Relaxed structures: ZrSeS on WSeS

In the stack, the two sheets are strained by up to about 3% to share a cell.

The stack (S7Se7W4Zr3), relaxed in r2SCAN+rVV10:
21
Lattice="6.4729 0 0 -3.2364 5.6057 0 0 0 23.5938" pbc="T T F"
Se 0 1.869 7
Se 3.236 1.869 7
Se -1.618 4.671 7
Se 1.618 4.671 7
W 0 0 8.701
W 3.236 0 8.701
W -1.618 2.803 8.701
W 1.618 2.803 8.701
S 0.001 1.868 10.228
S 3.237 1.869 10.232
S -1.619 4.67 10.231
S 1.617 4.672 10.23
S 2.468 0.17 13.587
S -0.77 2.039 13.589
S 2.469 3.907 13.588
Zr 0.31 0.17 14.974
Zr 3.546 2.038 14.974
Zr 0.309 3.907 14.974
Se 4.625 0.17 16.594
Se 1.389 2.039 16.594
Se -1.847 3.907 16.594
